Relaxed point defects in NbSbRu (F-43m)

Each is one defect in a periodic cell, named by the atoms that it adds and removes. Nearby atoms may have rearranged, and its site needn't be the most stable one. Unless it was free, the lattice is the bulk crystal's, which may come from another functional.

Ru in place of one Sb atom (Nb16Ru17Sb15, charge -1, atomic moments summing to 1.9 μB), relaxed in r2SCAN:
48
Lattice="-6.1613 6.1613 -6.1613 6.1613 6.1613 -6.1613 -6.1613 -6.1613 -6.1613" pbc="T T T"
Sb -3.102 3.081 -15.396
Ru -1.65 7.812 -13.967
Ru -4.649 4.615 -13.841
Nb -6.155 0.006 -12.301
Sb -3.063 0.022 -12.284
Nb -9.262 3.018 -12.29
Sb -6.185 3.076 -12.291
Nb -3.081 3.096 -12.311
Sb -0.015 3.066 -12.315
Nb -6.165 6.145 -12.304
Sb -3.084 6.19 -12.347
Nb -0.004 6.163 -12.324
Sb -0.021 9.234 -12.334
Ru -10.792 1.463 -10.842
Ru -4.605 1.55 -10.758
Ru -1.533 4.644 -10.806
Ru 1.515 7.694 -10.787
Ru -1.548 10.766 -10.769
Ru -7.807 4.505 -10.658
Nb -9.264 0.013 -9.287
Nb -3.074 6.147 -9.254
Nb -6.173 -3.085 -9.235
Sb -3.101 -3.09 -9.223
Sb -6.186 0.017 -9.231
Nb -3.082 -0.005 -9.211
Sb -0.016 -0.01 -9.239
Nb -6.128 3.077 -9.231
Sb -3.014 3.073 -9.232
Nb 0.147 3.068 -9.236
Ru 2.947 3.063 -9.246
Sb -6.18 6.136 -9.233
Sb -0.005 6.148 -9.228
Nb 3.071 6.147 -9.18
Nb -0.011 9.232 -9.231
Ru -4.649 -1.534 -7.691
Ru -1.533 1.5 -7.662
Ru -4.604 4.596 -7.711
Ru -1.537 7.693 -7.698
Ru 4.614 7.698 -7.701
Ru 1.553 4.669 -7.639
Nb -3.075 3.052 -6.158
Sb -0.004 3.079 -6.158
Nb 3.07 3.126 -6.158
Nb -6.16 6.134 -6.172
Sb -3.063 6.125 -6.181
Sb -3.083 -0.041 -6.117
Ru 1.516 1.522 -4.611
Ru -1.538 4.608 -4.613

Ru in place of one Sb atom (Nb16Ru17Sb15, charge -3, atomic moments summing to 1.9 μB), relaxed in r2SCAN:
48
Lattice="-6.1613 6.1613 -6.1613 6.1613 6.1613 -6.1613 -6.1613 -6.1613 -6.1613" pbc="T T T"
Nb -3.083 6.258 -15.386
Ru -4.62 4.622 -13.87
Nb -3.084 9.22 -12.424
Sb -9.25 0.022 -12.305
Nb -0.007 0.008 -12.318
Sb -6.156 3.078 -12.333
Nb -3.088 3.069 -12.327
Sb -3.08 6.156 -12.319
Ru -4.618 1.517 -10.81
Ru 1.51 1.556 -10.771
Ru -1.562 4.611 -10.778
Nb -3.087 0 -9.257
Sb -0.003 6.163 -9.256
Sb -6.157 -0.005 -9.248
Sb -0.003 0.001 -9.238
Ru -9.138 3.081 -9.247
Nb -6.275 3.081 -9.247
Sb -3.125 3.081 -9.246
Nb -0.004 3.081 -9.246
Nb -3.086 6.159 -9.236
Sb -3.075 9.243 -9.245
Nb 0.002 9.241 -9.246
Ru -4.62 -1.542 -7.705
Ru -7.65 1.486 -7.651
Ru -1.562 1.55 -7.716
Ru -4.618 4.642 -7.685
Ru 1.505 4.608 -7.719
Ru -1.536 7.696 -7.705
Sb -6.164 -3.073 -6.164
Nb -6.151 -0.01 -6.156
Sb -3.079 0.009 -6.172
Nb 0.011 0.01 -6.176
Sb -6.156 3.084 -6.158
Nb -3.086 3.091 -6.168
Sb -0.003 3.072 -6.164
Nb -0.005 6.149 -6.178
Sb 3.074 6.141 -6.186
Nb -3.083 -3.058 -6.068
Ru -1.486 -1.483 -4.681
Ru -4.62 1.538 -4.624
Ru 1.542 1.542 -4.628
Ru -1.536 4.622 -4.63
Ru 4.626 4.625 -4.628
Nb -3.083 -0.097 -3.107
Sb 0.007 0.01 -3.081
Sb -3.075 3.081 -3.083
Nb 0.002 3.081 -3.085
Ru -1.536 1.537 -1.539

Ru in place of one Sb atom (Nb16Ru17Sb15, charge -2, atomic moments summing to 1 μB), relaxed in r2SCAN:
48
Lattice="-6.1613 6.1613 -6.1613 6.1613 6.1613 -6.1613 -6.1613 -6.1613 -6.1613" pbc="T T T"
Ru -4.624 4.623 -13.865
Nb -3.08 9.241 -12.405
Sb -9.253 0.014 -12.314
Nb -0.007 0.004 -12.324
Sb -6.161 3.076 -12.326
Nb -3.083 3.079 -12.328
Nb -6.158 6.157 -12.324
Sb -3.075 6.171 -12.334
Ru -4.612 1.532 -10.795
Ru 1.522 1.552 -10.776
Ru -7.683 4.621 -10.784
Ru -1.555 4.625 -10.793
Sb -6.159 -0.002 -9.253
Sb -0.004 6.164 -9.255
Nb -3.083 -0.002 -9.248
Sb -0.003 -0.001 -9.24
Nb -9.24 0.078 -9.243
Ru -9.235 3.074 -9.249
Nb -6.19 3.081 -9.244
Sb -3.085 3.081 -9.245
Nb 0.015 3.082 -9.247
Nb -3.082 6.16 -9.246
Nb -0.001 9.242 -9.245
Ru -4.622 -1.539 -7.705
Ru -7.676 1.538 -7.702
Ru -1.554 1.534 -7.701
Ru -4.611 4.628 -7.699
Ru 1.518 4.615 -7.714
Ru -1.539 7.699 -7.704
Sb -6.165 -3.074 -6.167
Nb -6.158 0.003 -6.17
Sb -3.076 -0.007 -6.157
Sb -6.158 3.088 -6.16
Nb -3.081 3.082 -6.167
Sb -0.002 3.075 -6.163
Nb -0.005 6.155 -6.173
Sb 3.072 6.151 -6.176
Nb -3.081 -3.077 -6.091
Ru -4.623 1.536 -4.627
Ru 1.537 1.538 -4.63
Ru -1.539 4.624 -4.629
Ru 4.622 4.624 -4.63
Nb -3.083 -0.074 -3.086
Sb 0.002 0.003 -3.078
Sb -3.081 3.082 -3.084
Nb -0.001 3.081 -3.086
Sb 3.081 3.081 -3.085
Ru -1.539 1.536 -1.542

Ru in place of one Sb atom (Nb16Ru17Sb15, charge -4, atomic moments summing to 0.9 μB), relaxed in r2SCAN:
48
Lattice="-6.1613 6.1613 -6.1613 6.1613 6.1613 -6.1613 -6.1613 -6.1613 -6.1613" pbc="T T T"
Sb -9.24 3.08 -15.4
Nb -3.084 6.286 -15.404
Ru -4.625 4.622 -13.866
Ru -1.484 7.651 -13.804
Nb -3.079 9.231 -12.431
Sb -9.25 0.009 -12.318
Sb -6.162 3.082 -12.326
Nb -3.087 3.077 -12.325
Nb -6.149 6.172 -12.334
Sb -3.079 6.159 -12.322
Ru -4.618 1.531 -10.795
Ru 1.474 1.503 -10.826
Ru -1.553 4.617 -10.783
Nb -3.086 0.002 -9.25
Ru -9.195 3.068 -9.258
Nb 0.068 3.075 -9.252
Sb 0 6.161 -9.25
Sb -9.24 -3.073 -9.246
Sb -6.162 0 -9.244
Sb -0.006 -0.003 -9.242
Nb -6.276 3.08 -9.247
Sb -3.097 3.08 -9.247
Nb -3.082 6.157 -9.242
Nb 0 9.24 -9.243
Ru -4.624 -1.539 -7.705
Ru -1.553 1.543 -7.709
Ru -4.615 4.626 -7.701
Ru 1.504 4.641 -7.687
Ru -1.535 7.696 -7.704
Sb -6.168 -3.075 -6.17
Nb -6.149 -0.007 -6.155
Sb -3.079 0.004 -6.168
Sb -6.157 3.085 -6.158
Nb -3.081 3.085 -6.17
Sb 0.001 3.078 -6.166
Nb -0.005 6.158 -6.169
Sb 3.076 6.153 -6.174
Nb 6.144 6.156 -6.172
Nb -3.084 -3.077 -6.043
Ru -1.485 -1.478 -4.675
Ru -4.622 1.542 -4.625
Ru 1.539 1.54 -4.624
Ru -1.535 4.623 -4.631
Ru 4.621 4.622 -4.623
Nb -3.079 -0.102 -3.096
Sb 0.004 0.007 -3.08
Nb -0.001 3.083 -3.087
Ru -1.54 1.543 -1.544

Sb in place of one Ru atom (Nb16Ru15Sb17, charge +1, atomic moments summing to 1.7 μB), relaxed in r2SCAN:
48
Lattice="-6.1613 6.1613 -6.1613 6.1613 6.1613 -6.1613 -6.1613 -6.1613 -6.1613" pbc="T T T"
Sb -6.227 5.991 -15.356
Nb -3.129 6.113 -15.444
Ru -4.61 4.553 -13.837
Sb -3.088 6.151 -12.354
Nb -12.271 -0.038 -12.278
Sb -6.165 3.047 -12.313
Nb -3.122 3.065 -12.321
Nb -6.146 6.138 -12.32
Nb -3.084 9.221 -12.29
Ru -4.624 1.508 -10.79
Ru -7.672 4.646 -10.8
Ru -1.561 4.644 -10.78
Ru -4.62 7.666 -10.787
Ru -1.58 10.708 -10.797
Sb 1.532 1.826 -10.744
Sb -6.192 -0.013 -9.253
Nb -3.099 -0.027 -9.263
Sb -3.082 3.043 -9.267
Nb -6.11 3.065 -9.256
Nb -3.089 6.137 -9.254
Sb 0.002 6.196 -9.253
Sb -6.149 6.151 -9.215
Sb -3.099 9.205 -9.248
Nb -0.017 9.189 -9.231
Nb -0.121 3.249 -9.107
Ru -4.604 -1.513 -7.731
Ru -7.699 1.529 -7.712
Ru -1.521 1.523 -7.723
Ru -4.622 4.557 -7.738
Ru 1.525 4.65 -7.687
Ru -1.553 7.682 -7.695
Sb -6.317 -2.917 -6.333
Nb -2.987 -2.94 -6.275
Nb -6.165 0.048 -6.18
Sb -3.075 0.027 -6.165
Nb -3.063 3.035 -6.185
Sb 0.023 3.043 -6.155
Sb -6.159 3.076 -6.168
Sb -3.031 6.019 -6.211
Nb 0.01 6.136 -6.155
Sb 3.112 6.15 -6.16
Ru -4.618 1.538 -4.632
Ru -1.507 4.552 -4.624
Nb -3.071 0.052 -3.078
Sb -3.08 3.072 -3.088
Nb 0.004 3.061 -3.125
Sb -2.899 -2.896 -2.912
Ru -1.541 1.531 -1.544

Sb in place of one Ru atom (Nb16Ru15Sb17, charge +3), relaxed in r2SCAN:
48
Lattice="-6.1613 6.1613 -6.1613 6.1613 6.1613 -6.1613 -6.1613 -6.1613 -6.1613" pbc="T T T"
Nb -3.145 6.178 -15.457
Sb -6.21 6.027 -15.312
Sb -2.941 9.283 -15.241
Ru -4.596 4.579 -13.843
Nb -3.136 3.049 -12.302
Sb -6.161 3.051 -12.305
Nb -6.141 6.146 -12.305
Sb -3.071 6.147 -12.337
Nb -3.059 9.226 -12.284
Sb 1.386 1.81 -10.894
Ru -4.618 1.514 -10.784
Ru -7.715 4.603 -10.785
Ru -1.549 4.632 -10.761
Ru -4.611 7.666 -10.789
Ru -1.544 10.756 -10.794
Nb -3.095 -0.011 -9.258
Sb -6.154 6.137 -9.256
Sb -3.075 9.218 -9.267
Sb -6.176 -0.018 -9.241
Nb -6.119 3.059 -9.237
Sb -3.097 3.054 -9.246
Nb -3.089 6.151 -9.246
Sb 0.009 6.196 -9.239
Nb 0.01 9.202 -9.234
Nb -0.137 3.239 -9.114
Ru -4.587 -1.536 -7.717
Ru -7.655 1.518 -7.665
Ru -1.523 1.532 -7.706
Ru -4.624 4.593 -7.721
Ru 1.538 4.628 -7.699
Ru -1.549 7.693 -7.695
Sb -6.39 -2.842 -6.406
Nb -2.982 -2.946 -6.298
Sb -3.069 0.024 -6.156
Nb -6.141 0.065 -6.151
Nb -3.058 3.042 -6.161
Sb 0.034 3.05 -6.155
Sb -2.993 6.023 -6.179
Nb -6.194 6.106 -6.22
Nb 0.024 6.138 -6.153
Sb 3.087 6.146 -6.159
Sb -6.133 3.082 -6.147
Ru -4.602 1.541 -4.613
Ru -1.496 4.558 -4.611
Nb -3.083 0.002 -3.087
Nb 0.022 3.046 -3.148
Sb -3.064 3.071 -3.072
Ru -1.527 1.504 -1.546

Sb in place of one Ru atom (Nb16Ru15Sb17, charge -1), loosely relaxed in r2SCAN:
48
Lattice="-6.1613 6.1613 -6.1613 6.1613 6.1613 -6.1613 -6.1613 -6.1613 -6.1613" pbc="T T T"
Nb -3.07 6.042 -15.368
Sb -6.299 5.9 -15.313
Ru -7.743 1.52 -13.834
Ru -1.518 1.548 -13.829
Ru -4.604 4.538 -13.826
Sb -3.073 0.019 -12.318
Sb -6.208 3.062 -12.314
Nb -3.11 3.094 -12.314
Nb -6.148 6.151 -12.312
Sb -3.108 6.183 -12.348
Sb -0.019 9.224 -12.333
Nb -0.036 12.219 -12.333
Ru -4.638 1.539 -10.798
Ru -1.605 4.697 -10.774
Sb 1.464 1.539 -10.694
Sb -6.205 0.024 -9.275
Nb -3.133 -0.023 -9.275
Nb -6.133 3.107 -9.263
Sb -3.077 3.057 -9.27
Sb -0.014 6.193 -9.253
Sb -3.115 -3.102 -9.209
Nb -0.079 3.227 -9.18
Nb -3.101 6.152 -9.247
Nb -0.04 9.162 -9.212
Ru -4.623 -1.455 -7.764
Ru -1.517 1.528 -7.752
Ru -7.742 1.554 -7.749
Ru -4.633 4.551 -7.739
Ru 1.515 4.683 -7.681
Sb -6.236 -2.874 -6.247
Sb -3.072 0.009 -6.178
Nb -6.197 0.065 -6.208
Nb -3.062 3.018 -6.199
Sb 0.02 3.049 -6.186
Nb 3.056 3.082 -6.168
Sb -3.024 5.995 -6.2
Nb 0.005 6.136 -6.162
Nb -3.118 -3.009 -6.146
Ru 4.533 4.532 -4.661
Ru -1.469 -1.445 -4.646
Ru -4.625 1.539 -4.639
Ru 1.536 1.538 -4.623
Ru -1.492 4.532 -4.623
Nb -3.056 0.065 -3.058
Sb -3.076 3.052 -3.085
Nb 0.002 3.092 -3.097
Sb -2.969 -2.867 -3.04
Sb 0.024 0.028 -3.047

Sb in place of one Ru atom (Nb16Ru15Sb17, charge -3), relaxed in r2SCAN:
48
Lattice="-6.1613 6.1613 -6.1613 6.1613 6.1613 -6.1613 -6.1613 -6.1613 -6.1613" pbc="T T T"
Ru -4.643 4.63 -13.887
Nb -9.152 3.117 -12.351
Nb -3.152 3.121 -12.373
Sb -0.223 3.161 -12.41
Sb -3.106 6.195 -12.361
Sb -6.15 3.074 -12.324
Nb -0.019 6.172 -12.326
Nb -3.062 9.235 -12.317
Sb 0.025 9.273 -12.293
Ru -4.621 1.532 -10.79
Sb 1.536 1.581 -10.767
Ru -7.599 4.679 -10.797
Ru -1.637 4.677 -10.78
Ru -4.619 7.695 -10.786
Sb -3.095 3.073 -9.252
Sb 0.026 6.138 -9.281
Sb -0.207 -0.092 -9.188
Nb -9.165 -0.022 -9.23
Sb -6.153 -0.004 -9.25
Nb -3.147 -0.049 -9.205
Nb -6.083 3.123 -9.202
Nb -0.101 3.129 -9.207
Sb -9.009 3.17 -9.163
Nb -3.061 6.159 -9.25
Sb -3.109 9.201 -9.211
Nb -0.023 9.223 -9.245
Ru -1.457 7.698 -7.751
Ru 4.529 7.69 -7.76
Ru -4.641 -1.559 -7.688
Ru -7.606 1.529 -7.657
Ru -1.624 1.537 -7.664
Ru -4.594 4.633 -7.687
Ru 1.561 4.603 -7.726
Nb -0.015 -0.003 -6.162
Sb 0.031 3.037 -6.196
Nb -3.056 3.065 -6.168
Sb -2.882 6.085 -6.215
Nb 0.062 6.113 -6.209
Nb 6.091 6.145 -6.172
Sb 3.077 6.158 -6.163
Sb -3.102 -0.027 -6.131
Ru -4.62 1.539 -4.629
Ru -1.443 4.552 -4.623
Ru 4.522 4.551 -4.633
Nb -3.059 0.013 -3.086
Sb -3.104 3.109 -3.12
Nb -0.018 3.075 -3.098
Sb 0.028 0.033 -3.047

Sb in place of one Ru atom (Nb16Ru15Sb17, charge +2, atomic moments summing to 0.9 μB), relaxed in r2SCAN:
48
Lattice="-6.1613 6.1613 -6.1613 6.1613 6.1613 -6.1613 -6.1613 -6.1613 -6.1613" pbc="T T T"
Nb -3.149 6.133 -15.47
Sb -6.223 5.996 -15.373
Ru -7.731 1.526 -13.839
Ru -4.611 4.563 -13.846
Sb -3.081 6.144 -12.352
Sb -6.155 3.048 -12.305
Nb -3.129 3.057 -12.318
Nb -6.138 6.144 -12.322
Nb -3.083 9.216 -12.291
Nb 0.034 12.269 -12.279
Ru -4.619 1.51 -10.785
Ru -1.544 4.637 -10.772
Ru -4.617 7.658 -10.786
Ru -1.581 10.702 -10.797
Nb -3.097 -0.024 -9.264
Sb -3.085 3.049 -9.262
Sb -3.103 9.203 -9.251
Sb -6.19 -0.017 -9.247
Nb -6.115 3.063 -9.249
Sb -6.154 6.147 -9.215
Nb -3.098 6.143 -9.247
Sb -0.001 6.201 -9.241
Nb -0.016 9.19 -9.231
Sb -9.073 3.242 -9.073
Nb -0.119 3.251 -9.114
Ru -4.598 -1.518 -7.717
Ru -7.694 1.526 -7.704
Ru -1.512 1.527 -7.734
Ru -4.624 4.566 -7.722
Ru 1.523 4.649 -7.687
Ru 4.612 7.689 -7.707
Sb -6.345 -2.906 -6.362
Nb -2.953 -2.907 -6.294
Sb -3.073 0.041 -6.165
Nb -6.159 0.051 -6.168
Nb -3.059 3.029 -6.178
Sb 0.028 3.041 -6.158
Sb -6.159 3.069 -6.165
Sb -3.01 5.993 -6.188
Sb 3.108 6.145 -6.159
Nb 0.018 6.136 -6.144
Sb -4.636 -4.318 -4.644
Ru -1.522 -1.515 -4.638
Ru -4.62 1.541 -4.624
Ru -1.495 4.54 -4.615
Nb -3.075 0.048 -3.076
Sb -3.08 3.076 -3.084
Nb 0.005 3.055 -3.131

Sb in place of one Ru atom (Nb16Ru15Sb17, charge +4, atomic moments summing to 2.5 μB), relaxed in r2SCAN:
48
Lattice="-6.1613 6.1613 -6.1613 6.1613 6.1613 -6.1613 -6.1613 -6.1613 -6.1613" pbc="T T T"
Sb -6.294 6.017 -15.278
Ru -7.7 1.555 -13.872
Ru -4.605 4.605 -13.852
Nb -6.125 0.006 -12.317
Sb -6.15 3.075 -12.32
Nb -3.118 3.068 -12.321
Nb -6.148 6.168 -12.298
Sb -3.078 6.157 -12.308
Nb -3.088 9.231 -12.291
Ru -4.62 1.536 -10.788
Sb 1.542 1.558 -10.779
Ru -1.539 4.623 -10.766
Ru -4.62 7.694 -10.787
Ru -1.55 10.765 -10.804
Nb -3.117 0.005 -9.256
Nb -6.12 3.07 -9.253
Sb -3.091 3.072 -9.253
Sb -6.16 6.159 -9.259
Nb -3.092 6.166 -9.277
Nb 0.007 9.204 -9.254
Nb -9.159 -0.081 -9.159
Sb -6.151 0.002 -9.248
Nb -0.087 3.173 -9.155
Sb 0.002 6.18 -9.246
Sb -9.097 3.22 -9.101
Ru -4.602 -1.527 -7.721
Ru -7.692 1.518 -7.693
Ru -1.54 1.558 -7.702
Ru -4.632 4.604 -7.721
Ru 1.521 4.636 -7.69
Sb -6.299 -2.95 -6.313
Nb -2.991 -2.989 -6.251
Sb -2.951 6.023 -6.294
Nb -6.148 0.028 -6.157
Sb -3.079 0.019 -6.165
Nb -3.09 3.045 -6.158
Sb -6.157 3.068 -6.165
Sb 3.073 6.162 -6.162
Sb 0.005 3.076 -6.148
Ru -1.533 -1.532 -4.646
Ru -4.622 1.539 -4.628
Ru -1.534 4.609 -4.609
Nb -3.089 0.034 -3.093
Sb -3.086 3.068 -3.088
Nb 0.005 3.071 -3.124
Sb 3.075 3.075 -3.098
Ru -1.552 1.52 -1.56
Nb -0.082 -0.081 -0.084

One interstitial Nb atom (Nb37Ru36Sb36, charge +5), relaxed in r2SCAN:
109
Lattice="0 -6.1613 12.3227 12.3227 0 6.1613 -6.1613 12.3227 0" pbc="T T T"
Sb -3.076 6.168 0.033
Ru 1.533 1.554 1.545
Ru -1.525 4.629 1.543
Sb -0.005 0.007 3.056
Nb 3.086 0.013 3.085
Sb 6.156 0 3.081
Nb 0.01 3.083 3.057
Sb 3.09 3.084 3.071
Nb -3.071 6.169 3.093
Sb -0.009 6.176 3.095
Nb 3.079 6.162 3.082
Sb -3.082 9.245 3.106
Nb -0.003 9.248 3.096
Ru 1.533 -1.529 4.634
Ru 4.627 1.56 4.621
Ru 1.568 4.652 4.599
Ru -1.539 7.711 4.645
Ru 4.622 7.711 4.616
Ru 1.536 10.788 4.618
Ru -1.538 1.548 4.661
Nb 0.076 -0.066 6.091
Sb 9.248 -0.001 6.141
Sb 0.074 3.166 6.088
Sb 3.113 0.016 6.164
Nb 6.176 0.003 6.157
Nb 3.115 3.085 6.162
Sb 6.185 3.08 6.157
Nb 9.259 3.076 6.156
Sb -3.079 6.187 6.179
Nb 0.004 6.193 6.17
Sb 3.093 6.171 6.167
Nb 6.167 6.17 6.165
Nb -3.072 9.248 6.18
Nb 3.078 9.247 6.157
Sb 6.151 9.238 6.172
Sb 0.001 9.262 6.17
Nb 6.16 12.321 6.16
Ru 4.622 -1.522 7.708
Nb -1.544 1.535 7.7
Ru 1.503 1.545 7.701
Ru 7.724 1.542 7.694
Ru -1.541 4.584 7.709
Ru 4.635 4.614 7.691
Ru -4.626 7.702 7.719
Ru 1.537 7.704 7.695
Ru 7.707 7.714 7.714
Ru 4.613 10.789 7.704
Nb -0.002 -3.11 9.242
Sb 3.086 -3.073 9.237
Nb 6.163 -3.078 9.242
Nb 3.11 0 9.241
Sb 6.175 0.009 9.231
Nb 9.25 -0.002 9.21
Sb 3.111 3.076 9.237
Nb 6.174 3.072 9.235
Sb 9.257 3.08 9.216
Sb -0.007 6.191 9.238
Nb 3.085 6.157 9.234
Sb 6.163 6.159 9.242
Sb 3.086 9.231 9.232
Nb 6.154 9.239 9.247
Sb 0.073 -0.073 9.319
Sb -3.162 3.159 9.319
Nb 0.072 3.15 9.318
Nb -3.081 6.186 9.252
Ru -1.545 1.544 10.747
Ru 1.561 -1.559 10.804
Ru 7.68 -1.569 10.755
Ru 4.623 1.527 10.778
Ru -4.651 4.647 10.811
Ru 1.532 4.614 10.778
Ru 7.707 4.618 10.788
Ru -1.553 7.702 10.778
Ru 4.615 7.69 10.787
Sb 9.167 -0.082 12.242
Sb -0.008 -3.087 12.316
Nb 3.079 -3.079 12.323
Sb 6.15 -3.091 12.321
Nb 9.241 -3.123 12.32
Sb 3.073 0.007 12.329
Nb 6.138 -0.006 12.323
Nb 3.073 3.066 12.328
Sb 6.134 3.068 12.325
Nb 9.172 3.151 12.253
Sb 3.075 6.142 12.324
Sb -3.084 6.172 12.335
Nb -0.014 6.159 12.328
Nb 6.155 6.151 12.331
Sb 6.154 9.213 12.329
Nb 0.001 0.001 12.352
Nb -3.083 3.083 12.358
Sb -0.017 3.078 12.355
Ru 7.696 -4.628 13.851
Ru 4.624 -1.531 13.85
Ru 10.782 -1.501 13.861
Ru 1.525 1.537 13.863
Ru 7.741 1.542 13.86
Ru -1.561 4.621 13.873
Ru 4.612 4.604 13.864
Nb 6.163 -3.084 15.39
Sb 9.245 -3.111 15.386
Sb 6.135 0.004 15.397
Sb 3.06 3.074 15.404
Nb 6.128 3.075 15.406
Nb 3.073 6.148 15.402
Sb 6.147 6.149 15.395
Nb 9.172 -0.068 15.476
Ru 10.787 -4.618 16.929
Ru 7.714 -1.531 16.934

One interstitial Ru atom (Nb36Ru37Sb36, charge +2), relaxed in r2SCAN:
109
Lattice="0 -6.1613 12.3227 12.3227 0 6.1613 -6.1613 12.3227 0" pbc="T T T"
Ru -1.537 4.626 1.541
Ru 1.533 1.547 1.556
Sb -0.011 0.007 3.086
Nb 3.085 -0.002 3.084
Sb 6.159 0.001 3.079
Nb 0.009 3.089 3.076
Sb 3.093 3.085 3.073
Nb -3.081 6.163 3.08
Sb 0 6.173 3.076
Sb -3.073 9.235 3.082
Nb 0.002 9.243 3.08
Ru 1.551 -1.554 4.611
Ru 4.619 1.544 4.624
Ru 1.57 4.653 4.592
Ru -1.538 7.698 4.629
Ru 4.629 7.713 4.613
Ru 1.538 10.786 4.619
Ru -1.541 1.544 4.678
Nb 0.044 -0.045 6.119
Sb 0.066 3.148 6.096
Sb 3.077 0.01 6.166
Nb 6.162 -0.002 6.16
Sb 9.24 0.002 6.155
Nb 12.31 0.011 6.179
Nb 3.094 3.088 6.153
Sb 6.161 3.071 6.169
Nb 9.241 3.078 6.167
Sb -3.076 6.162 6.172
Nb 0.009 6.17 6.155
Sb 3.092 6.171 6.158
Nb 6.163 6.16 6.164
Nb -3.077 9.236 6.162
Sb -0.003 9.249 6.16
Nb 3.08 9.243 6.16
Sb 6.15 9.245 6.173
Ru 4.611 -1.534 7.699
Ru -1.542 1.541 7.7
Ru 1.484 1.542 7.701
Ru 7.71 1.539 7.707
Ru -1.542 4.567 7.702
Ru 4.617 4.617 7.7
Ru -4.624 7.702 7.708
Ru 1.532 7.695 7.692
Ru 7.707 7.707 7.699
Ru 4.611 10.791 7.71
Sb 3.085 -3.086 9.241
Nb 3.09 -0.008 9.248
Sb 6.156 -0.002 9.231
Nb 9.235 -0.009 9.235
Sb 3.081 3.069 9.233
Nb 6.162 3.081 9.241
Sb 9.252 3.075 9.243
Sb -0.007 6.155 9.233
Nb 3.085 6.159 9.244
Sb 6.153 6.169 9.235
Nb -0.01 9.225 9.23
Sb 3.076 9.229 9.232
Nb 6.163 9.239 9.244
Nb 0.007 -3.091 9.251
Sb 0.064 -0.065 9.306
Sb -3.149 3.146 9.308
Nb 0.047 3.122 9.287
Nb -3.088 6.167 9.252
Ru -1.542 1.543 10.725
Ru 1.567 -1.565 10.81
Ru 7.672 -1.569 10.754
Ru 4.622 1.537 10.78
Ru 1.553 4.631 10.793
Ru 7.689 4.636 10.77
Ru -4.651 4.652 10.813
Ru -1.546 7.688 10.776
Ru 4.617 7.708 10.789
Sb -0.003 -3.086 12.328
Nb 3.093 -3.094 12.335
Sb 6.153 -3.095 12.318
Nb 9.237 -3.094 12.318
Sb 12.315 -3.082 12.334
Sb 9.176 -0.067 12.256
Sb -3.071 0.009 12.322
Nb 0.009 -0.005 12.331
Sb 3.085 0.001 12.328
Nb 6.158 -0.01 12.315
Nb -3.088 3.088 12.335
Sb -0.012 3.074 12.319
Nb 3.087 3.079 12.325
Sb 6.161 3.07 12.328
Nb 9.199 3.126 12.28
Sb -3.086 6.168 12.336
Nb 0.004 6.158 12.328
Sb 3.086 6.158 12.33
Nb 6.16 6.162 12.323
Ru 7.705 -4.617 13.861
Ru 4.635 -1.532 13.858
Ru 10.782 -1.484 13.864
Ru 1.535 1.545 13.853
Ru 7.757 1.542 13.861
Ru -1.542 4.619 13.86
Ru 4.625 4.614 13.866
Nb 6.165 -3.085 15.406
Sb 9.248 -3.079 15.394
Nb 3.098 0.014 15.392
Sb 6.165 0.009 15.396
Nb 9.199 -0.045 15.447
Sb 3.072 3.081 15.401
Nb 6.154 3.088 15.411
Nb 3.08 6.161 15.405
Sb 6.149 6.166 15.405
Ru 10.779 -4.609 16.94
Ru 7.691 -1.552 16.957
